Relaxed structures from a DFT study of these cases:
- isopropoxodimethylaluminium adsorbed on a full inhibitor layer of bis(dimethylamino)dimethylsilane (bound by SiMe2(NMe2)2 + H* → SiC4H12N* + C2H7N; 1.8 per nm²) on amorphous Al2O3 with 7.2 OH per nm²
- the reaction O-H* + AlMe2(OiPr) → O-AlMe(OiPr)* + CH4 (AlMe2(OiPr) = isopropoxodimethylaluminium) at a full inhibitor layer of bis(dimethylamino)dimethylsilane (bound by SiMe2(NMe2)2 + H* → SiC4H12N* + C2H7N; 1.8 per nm²) on amorphous Al2O3 with 7.2 OH per nm²
- the reaction O-H* + AlMe2(OiPr) → O-AlMe2* + iPrOH (AlMe2(OiPr) = isopropoxodimethylaluminium) at a full inhibitor layer of bis(dimethylamino)dimethylsilane (bound by SiMe2(NMe2)2 + H* → SiC4H12N* + C2H7N; 1.8 per nm²) on amorphous Al2O3 with 7.2 OH per nm²
- the reaction O-[C4H12NSi]* + AlMe2(OiPr) → O-AlMe(OiPr)* + [C4H12NSi]Me (AlMe2(OiPr) = isopropoxodimethylaluminium) at a full inhibitor layer of bis(dimethylamino)dimethylsilane (bound by SiMe2(NMe2)2 + H* → SiC4H12N* + C2H7N; 1.8 per nm²) on amorphous Al2O3 with 7.2 OH per nm²
- isopropoxodimethylaluminium adsorbed on a full inhibitor layer of bis(dimethylamino)dimethylsilane (bound by SiMe2(NMe2)2 + H* → SiC4H12N* + C2H7N; 1.8 per nm²), less one molecule per cell, on amorphous Al2O3 with 7.2 OH per nm²
- the reaction O-H* + AlMe2(OiPr) → O-AlMe(OiPr)* + CH4 (AlMe2(OiPr) = isopropoxodimethylaluminium) at a full inhibitor layer of bis(dimethylamino)dimethylsilane (bound by SiMe2(NMe2)2 + H* → SiC4H12N* + C2H7N; 1.8 per nm²), less one molecule per cell, on amorphous Al2O3 with 7.2 OH per nm²
- the reaction O-H* + AlMe2(OiPr) → O-AlMe2* + iPrOH (AlMe2(OiPr) = isopropoxodimethylaluminium) at a full inhibitor layer of bis(dimethylamino)dimethylsilane (bound by SiMe2(NMe2)2 + H* → SiC4H12N* + C2H7N; 1.8 per nm²), less one molecule per cell, on amorphous Al2O3 with 7.2 OH per nm²
- the reaction O-[C4H12NSi]* + AlMe2(OiPr) → O-AlMe(OiPr)* + [C4H12NSi]Me (AlMe2(OiPr) = isopropoxodimethylaluminium) at a full inhibitor layer of bis(dimethylamino)dimethylsilane (bound by SiMe2(NMe2)2 + H* → SiC4H12N* + C2H7N; 1.8 per nm²), less one molecule per cell, on amorphous Al2O3 with 7.2 OH per nm²

They can include metastable forms and reference structures, such as a clean host or a free molecule. Learned potentials proposed many of the starting structures, and made any amorphous part.

A slab (Al37C8H34NO62Si), relaxed in r2SCAN+rVV10 with the first 52 atoms held:
143
Lattice="10.3634 0 0 -0.0736 10.699 0 0 0 27.5" pbc="T T F"
H 0.559 4.656 6
H 9.607 0.713 6.199
H 5.632 10.403 6.731
O 0.467 5.129 6.829
O 9.748 10.666 6.761
H 9.216 6.821 7.071
O 5.081 10.394 7.52
H 5.85 3.325 7.611
H 1.074 0.032 7.696
O 8.667 6.339 7.703
O 9.895 2.857 7.856
O 7.309 9.059 7.923
O 7.394 1.112 8.008
O 5.21 2.731 8.013
O 2.407 3.369 8.13
Al 9.449 4.684 8.081
Al 1.776 5.05 8.104
O 2.843 6.349 8.106
Al 8.641 10.293 8.097
O 1.708 0.529 8.281
Al 1.059 2.227 8.485
Al 5.694 1.061 8.626
O 7.882 4.029 8.639
O 9.609 8.793 8.656
Al 8.473 2.212 8.85
Al 5.698 9.097 8.78
Al 8.071 7.672 8.858
O 3.776 9.044 9.201
Al 3.864 3.176 9.336
O 0.419 4.942 9.326
O 9.387 0.712 9.424
Al 3.141 7.388 9.432
O 4.031 1.361 9.509
O 6.329 7.542 9.528
Al 2.936 10.63 9.5
O 5.972 10.427 9.972
Al 6.879 4.149 10.114
O 0.801 2.328 10.245
O 5.134 4.168 10.174
Al 10.305 8.272 10.16
O 1.593 7.613 10.329
O 9.011 7.104 10.36
O 7.605 2.534 10.503
O 2.728 4.054 10.619
Al 0.226 0.58 10.739
O 4.096 6.629 10.674
Al 0.954 4.024 10.781
O 1.936 10.629 10.955
O 7.274 5.504 11.122
Al 5.875 6.843 11.183
O 9.971 9.604 11.252
Al 4.009 4.947 11.604
Al 5.918 10.124 11.646
Al 8.882 5.959 11.708
O 10.026 4.538 11.93
Al 8.041 1.815 12.079
Al 1.975 7.255 12.083
O 9.76 1.322 12.221
O 6.383 8.438 12.2
O 4.408 10.528 12.485
O 6.927 0.559 12.563
O 2.462 5.632 12.561
O 5.231 5.967 12.613
O 0.249 7.408 12.659
Al 2.573 10.364 12.708
O 4.53 3.549 12.751
Al 10.084 9.105 12.902
O 2.739 8.506 13.061
O 7.712 3.1 13.25
O 2.301 1.422 13.325
O 8.57 5.95 13.494
O 0.887 10.196 13.531
Al 0.431 1.179 13.7
Al 9.562 4.373 13.747
Al 3.493 2.587 13.815
Al 6.029 3.328 13.765
Al 7.051 8.472 13.888
O 8.801 8.638 13.997
Al 5.294 0.201 14.067
O 0.227 2.896 14.35
Al 2.24 5.342 14.305
Al 5.103 6.13 14.31
O 5.074 1.902 14.493
O 0.515 5.445 14.51
Al 9.908 6.989 14.468
H 1.166 3.26 14.641
O 2.592 3.715 14.783
O 6.59 9.974 14.778
O 6 4.696 14.891
O 3.471 6.55 14.861
O 6.429 7.157 14.867
O 3.755 10.037 14.864
O 9.481 0.859 14.981
Al 2.821 8.321 14.951
O 0.976 7.983 15.168
O 8.658 4.172 15.363
Al 7.489 5.694 15.377
Al 8.08 10.552 15.643
Al 9.12 2.472 15.723
H 3.584 10.472 15.77
O 8.977 6.609 15.958
H 0.863 8.074 16.125
O 7.639 1.52 16.297
H 1.838 1.639 16.466
H 1.22 10.648 16.612
O 2.921 8.423 16.726
H 6.889 1.794 16.827
H 8.572 8.558 16.803
O 8.548 9.516 16.911
Al 9.308 5.132 17.031
C 1.868 0.742 17.098
H 4.023 2.286 17.171
O 9.826 3.218 17.198
H 6.194 3.65 17.171
N 3.253 0.33 17.306
O 7.451 5.274 17.271
H 4.867 5.773 17.332
H 5.838 9.465 17.484
C 4.042 1.427 17.853
H 0.025 2.885 17.897
C 6.481 4.431 17.893
H 1.192 5.939 17.949
Si 3.395 9.368 17.933
H 1.361 0.981 18.048
H 5.077 1.111 17.991
C 5.236 5.24 18.21
C 5.201 9.195 18.331
C 0.197 5.783 18.385
H 4.436 4.588 18.568
H 5.424 8.149 18.552
H 3.665 1.767 18.83
H 10.236 6.758 18.763
H 7.911 3.152 18.911
H 5.459 5.972 18.99
C 7.059 3.793 19.143
H 1.264 9.234 19.191
H 5.518 9.783 19.196
H 0.334 5.128 19.252
C 2.322 9.098 19.43
H 6.302 3.185 19.646
H 7.388 4.57 19.837
H 2.438 8.076 19.797
H 2.577 9.778 20.248

A slab (Al36C4H25NO61Si), relaxed in r2SCAN+rVV10 with the first 52 atoms held:
128
Lattice="10.3634 0 0 -0.0736 10.699 0 0 0 27.5" pbc="T T F"
H 0.559 4.656 6
H 9.607 0.713 6.199
H 5.632 10.403 6.731
O 0.467 5.129 6.829
O 9.748 10.666 6.761
H 9.216 6.821 7.071
O 5.081 10.394 7.52
H 5.85 3.325 7.611
H 1.074 0.032 7.696
O 8.667 6.339 7.703
O 9.895 2.857 7.856
O 7.309 9.059 7.923
O 7.394 1.112 8.008
O 5.21 2.731 8.013
O 2.407 3.369 8.13
Al 9.449 4.684 8.081
Al 1.776 5.05 8.104
O 2.843 6.349 8.106
Al 8.641 10.293 8.097
O 1.708 0.529 8.281
Al 1.059 2.227 8.485
Al 5.694 1.061 8.626
O 7.882 4.029 8.639
O 9.609 8.793 8.656
Al 8.473 2.212 8.85
Al 5.698 9.097 8.78
Al 8.071 7.672 8.858
O 3.776 9.044 9.201
Al 3.864 3.176 9.336
O 0.419 4.942 9.326
O 9.387 0.712 9.424
Al 3.141 7.388 9.432
O 4.031 1.361 9.509
O 6.329 7.542 9.528
Al 2.936 10.63 9.5
O 5.972 10.427 9.972
Al 6.879 4.149 10.114
O 0.801 2.328 10.245
O 5.134 4.168 10.174
Al 10.305 8.272 10.16
O 1.593 7.613 10.329
O 9.011 7.104 10.36
O 7.605 2.534 10.503
O 2.728 4.054 10.619
Al 0.226 0.58 10.739
O 4.096 6.629 10.674
Al 0.954 4.024 10.781
O 1.936 10.629 10.955
O 7.274 5.504 11.122
Al 5.875 6.843 11.183
O 9.971 9.604 11.252
Al 4.009 4.947 11.604
Al 5.899 10.126 11.643
Al 8.891 5.934 11.696
O 10.051 4.545 11.951
Al 8.023 1.814 12.083
Al 1.986 7.268 12.086
O 9.752 1.329 12.216
O 6.367 8.442 12.186
O 4.392 10.533 12.491
O 6.924 0.537 12.567
O 2.471 5.647 12.57
O 5.237 5.964 12.619
O 0.259 7.425 12.665
Al 2.554 10.385 12.698
O 4.515 3.56 12.767
Al 10.084 9.128 12.897
O 2.73 8.529 13.068
O 7.635 3.115 13.184
O 2.303 1.424 13.328
O 8.606 5.93 13.506
O 0.875 10.218 13.537
Al 0.404 1.199 13.716
Al 3.484 2.592 13.825
Al 6.01 3.32 13.78
Al 9.666 4.359 13.803
Al 7.05 8.499 13.862
O 8.8 8.629 13.961
Al 5.283 0.203 14.064
O 0.293 2.911 14.343
Al 2.263 5.365 14.319
Al 5.121 6.135 14.323
Al 9.952 7.035 14.45
O 5.055 1.897 14.501
O 0.538 5.504 14.532
H 1.23 3.252 14.662
O 2.623 3.743 14.8
O 6.483 7.139 14.805
O 6.58 9.976 14.778
O 9.42 0.906 14.949
O 6.04 4.705 14.916
O 3.493 6.579 14.868
O 3.812 9.992 14.913
Al 2.831 8.344 14.956
Al 7.634 5.628 15.087
O 0.97 8.029 15.174
O 8.648 4.143 15.339
Al 8.017 10.652 15.618
Al 9.148 2.512 15.846
O 8.848 6.743 15.938
H 3.771 10.37 15.865
H 0.92 8.094 16.138
O 7.573 1.573 16.288
H 8.554 7.59 16.331
H 2.468 1.769 16.664
O 2.846 8.412 16.748
H 1.635 0.213 16.8
H 6.827 1.828 16.831
O 8.404 9.431 16.793
C 2.362 0.871 17.283
O 10.093 2.507 17.285
N 3.654 0.191 17.426
H 4.761 1.971 17.354
H 5.905 8.806 17.526
H 8.945 9.672 17.546
H 0.114 3.334 17.576
C 4.645 1.09 18
Si 3.492 9.203 17.984
H 5.605 0.579 18.097
H 1.941 1.189 18.243
C 5.222 8.636 18.363
H 5.196 7.558 18.547
H 4.355 1.454 18.996
H 5.651 9.106 19.251
H 1.378 9.402 19.265
C 2.398 9.079 19.488
H 2.347 8.048 19.848
H 2.768 9.698 20.31

A slab (Al37C9H38NO62Si), relaxed in r2SCAN+rVV10 with the first 52 atoms held:
148
Lattice="10.3634 0 0 -0.0736 10.699 0 0 0 27.5" pbc="T T F"
H 0.559 4.656 6
H 9.607 0.713 6.199
H 5.632 10.403 6.731
O 0.467 5.129 6.829
O 9.748 10.666 6.761
H 9.216 6.821 7.071
O 5.081 10.394 7.52
H 5.85 3.325 7.611
H 1.074 0.032 7.696
O 8.667 6.339 7.703
O 9.895 2.857 7.856
O 7.309 9.059 7.923
O 7.394 1.112 8.008
O 5.21 2.731 8.013
O 2.407 3.369 8.13
Al 9.449 4.684 8.081
Al 1.776 5.05 8.104
O 2.843 6.349 8.106
Al 8.641 10.293 8.097
O 1.708 0.529 8.281
Al 1.059 2.227 8.485
Al 5.694 1.061 8.626
O 7.882 4.029 8.639
O 9.609 8.793 8.656
Al 8.473 2.212 8.85
Al 5.698 9.097 8.78
Al 8.071 7.672 8.858
O 3.776 9.044 9.201
Al 3.864 3.176 9.336
O 0.419 4.942 9.326
O 9.387 0.712 9.424
Al 3.141 7.388 9.432
O 4.031 1.361 9.509
O 6.329 7.542 9.528
Al 2.936 10.63 9.5
O 5.972 10.427 9.972
Al 6.879 4.149 10.114
O 0.801 2.328 10.245
O 5.134 4.168 10.174
Al 10.305 8.272 10.16
O 1.593 7.613 10.329
O 9.011 7.104 10.36
O 7.605 2.534 10.503
O 2.728 4.054 10.619
Al 0.226 0.58 10.739
O 4.096 6.629 10.674
Al 0.954 4.024 10.781
O 1.936 10.629 10.955
O 7.274 5.504 11.122
Al 5.875 6.843 11.183
O 9.971 9.604 11.252
Al 4.009 4.947 11.604
Al 8.887 5.924 11.696
Al 5.972 10.138 11.654
O 10.075 4.562 11.97
Al 8.071 1.775 12.053
Al 1.962 7.29 12.102
O 9.799 1.316 12.206
O 6.307 8.411 12.169
O 7.237 0.336 12.47
O 4.467 10.628 12.463
O 2.481 5.674 12.609
O 5.222 5.947 12.618
O 0.244 7.483 12.712
Al 2.616 10.481 12.698
O 4.464 3.58 12.798
Al 10.014 9.192 12.909
O 2.185 1.541 13.128
O 2.723 8.544 13.065
O 7.596 3.032 13.169
O 8.612 5.925 13.507
O 0.905 10.187 13.624
Al 0.381 1.224 13.714
Al 3.449 2.528 13.756
Al 5.997 3.287 13.759
Al 9.694 4.353 13.846
Al 6.959 8.517 13.839
O 8.713 8.673 13.951
Al 5.002 0.161 14.198
Al 2.231 5.315 14.314
Al 5.149 6.062 14.323
O 0.167 2.87 14.389
Al 9.884 7.054 14.431
O 5.016 1.909 14.503
O 0.539 5.545 14.567
O 3.298 10.452 14.665
H 1.532 3.26 14.81
O 2.504 3.622 14.806
O 6.469 7.119 14.773
Al 2.36 8.971 14.818
O 6.373 9.978 14.75
O 6.077 4.654 14.892
O 9.424 0.786 14.967
Al 7.629 5.622 15.095
O 3.563 6.178 15.093
O 0.766 8.139 15.266
O 8.636 4.16 15.361
Al 7.907 10.644 15.529
Al 9.176 2.482 15.754
O 8.816 6.766 15.937
O 7.514 1.593 16.172
H 0.821 7.903 16.2
H 6.663 1.996 16.345
H 8.502 7.632 16.278
H 2.17 1.25 16.375
O 3.031 8.489 16.389
O 8.248 9.43 16.75
Al 3.392 6.837 16.804
H 3.789 1.406 17.076
H 2.819 9.78 17.205
H 0.503 10.423 17.248
C 2.741 1.213 17.299
O 10.068 2.469 17.253
H 5.878 4.152 17.342
H 1.904 4.791 17.331
H 7.552 9.296 17.397
H 10.231 3.343 17.612
H 0.915 6.207 17.572
O 4.947 6.656 17.559
C 1.935 5.825 17.697
H 5.308 9.243 17.863
N 2.513 10.563 17.905
H 5.73 0.29 18.007
H 2.342 1.965 17.978
H 4.225 4.079 17.966
C 5.255 4.342 18.22
H 7.463 5.999 18.171
C 1.071 10.293 18.17
H 0.958 9.27 18.527
C 5.327 10.099 18.547
C 5.354 5.816 18.61
H 2.11 5.755 18.778
H 0.755 0.305 18.898
H 5.592 3.698 19.038
C 6.778 6.179 19.005
H 6.839 7.238 19.266
H 6.069 9.902 19.326
Si 3.654 10.297 19.322
H 4.703 5.976 19.488
H 3.045 7.904 19.474
H 7.119 5.589 19.859
H 3.969 1.989 19.953
C 3.11 8.741 20.172
C 3.593 1.082 20.431
H 2.564 1.266 20.746
H 2.145 8.849 20.67
H 3.848 8.47 20.932
H 4.186 0.914 21.333

A slab (Al37C4H23O62), relaxed in r2SCAN+rVV10 with the first 52 atoms held:
126
Lattice="10.3634 0 0 -0.0736 10.699 0 0 0 27.5" pbc="T T F"
H 0.559 4.656 6
H 9.607 0.713 6.199
H 5.632 10.403 6.731
O 0.467 5.129 6.829
O 9.748 10.666 6.761
H 9.216 6.821 7.071
O 5.081 10.394 7.52
H 5.85 3.325 7.611
H 1.074 0.032 7.696
O 8.667 6.339 7.703
O 9.895 2.857 7.856
O 7.309 9.059 7.923
O 7.394 1.112 8.008
O 5.21 2.731 8.013
O 2.407 3.369 8.13
Al 9.449 4.684 8.081
Al 1.776 5.05 8.104
O 2.843 6.349 8.106
Al 8.641 10.293 8.097
O 1.708 0.529 8.281
Al 1.059 2.227 8.485
Al 5.694 1.061 8.626
O 7.882 4.029 8.639
O 9.609 8.793 8.656
Al 8.473 2.212 8.85
Al 5.698 9.097 8.78
Al 8.071 7.672 8.858
O 3.776 9.044 9.201
Al 3.864 3.176 9.336
O 0.419 4.942 9.326
O 9.387 0.712 9.424
Al 3.141 7.388 9.432
O 4.031 1.361 9.509
O 6.329 7.542 9.528
Al 2.936 10.63 9.5
O 5.972 10.427 9.972
Al 6.879 4.149 10.114
O 0.801 2.328 10.245
O 5.134 4.168 10.174
Al 10.305 8.272 10.16
O 1.593 7.613 10.329
O 9.011 7.104 10.36
O 7.605 2.534 10.503
O 2.728 4.054 10.619
Al 0.226 0.58 10.739
O 4.096 6.629 10.674
Al 0.954 4.024 10.781
O 1.936 10.629 10.955
O 7.274 5.504 11.122
Al 5.875 6.843 11.183
O 9.971 9.604 11.252
Al 4.009 4.947 11.604
Al 8.881 5.92 11.7
Al 5.981 10.133 11.654
O 10.074 4.561 11.97
Al 8.074 1.772 12.059
Al 1.957 7.301 12.101
O 9.811 1.304 12.208
O 6.309 8.408 12.167
O 7.253 0.322 12.463
O 4.477 10.618 12.474
O 2.474 5.686 12.597
O 5.218 5.951 12.614
O 0.25 7.498 12.727
Al 2.645 10.487 12.661
O 4.456 3.59 12.809
Al 9.992 9.198 12.911
O 2.187 1.508 13.14
O 2.697 8.58 13.051
O 7.59 3.028 13.172
O 8.604 5.921 13.509
Al 0.367 1.228 13.733
O 0.894 10.162 13.699
Al 3.442 2.526 13.762
Al 5.995 3.268 13.789
Al 9.684 4.353 13.85
Al 6.956 8.508 13.84
O 8.711 8.644 13.949
Al 5.003 0.161 14.217
Al 2.215 5.308 14.293
Al 5.147 6.048 14.319
O 0.168 2.873 14.395
Al 9.86 7.056 14.435
O 4.998 1.899 14.481
O 0.528 5.551 14.561
O 3.318 10.431 14.723
H 1.521 3.257 14.817
O 2.491 3.626 14.792
O 6.46 7.112 14.767
Al 2.21 9.076 14.762
O 6.373 9.966 14.758
O 9.339 0.815 14.893
O 6.067 4.648 14.9
Al 7.613 5.613 15.12
O 3.548 6.168 15.077
O 0.77 8.105 15.323
O 8.64 4.164 15.362
Al 7.869 10.674 15.555
Al 9.153 2.483 15.753
O 8.799 6.771 15.945
O 7.473 1.627 16.155
H 8.458 7.62 16.301
H 0.793 7.852 16.253
O 3.045 8.465 16.341
H 3.738 9.09 16.58
Al 3.409 6.733 16.794
O 8.188 9.462 16.766
H 6.89 1.883 16.869
H 0.968 5.826 17.183
O 9.999 2.346 17.254
O 4.987 6.683 17.443
H 8.816 9.706 17.449
H 6.188 4.374 17.646
H -0.016 3.132 17.674
C 1.923 5.864 17.719
H 7.447 5.618 17.849
H 2.192 4.82 17.919
C 6.587 5.133 18.323
C 5.516 6.165 18.646
H 1.727 6.323 18.693
H 6.84 7.835 18.907
H 6.953 4.641 19.228
H 4.718 5.664 19.218
C 6.072 7.308 19.48
H 5.282 8.02 19.725
H 6.51 6.943 20.411
